Relaxed surfaces of NdSr3Ni4 (R-3m)

Miller indices refer to the conventional cell with roughly a = 4.0 Å, c = 46.9 Å. A slab's termination, or an adsorbate's site, needn't be the most stable one. Unless it was free, the lattice is the bulk crystal's, which may come from another functional.

A (0001) slab (1 Nd, 4 Ni and 3 Sr atoms, net moment 0.2 μB), relaxed in r2SCAN with the first 4 atoms held:
8
Lattice="4.0652 0 0 -2.0326 3.5206 0 0 0 27.2013" pbc="T T F"
Nd 0 0 11.719
Ni 2.033 1.174 13.631
Ni 0 2.347 13.626
Sr 0 0 15.679
Sr 0 0 7.798
Ni 2.033 1.174 9.78
Ni 0 2.347 9.779
Sr 2.033 1.174 19.408
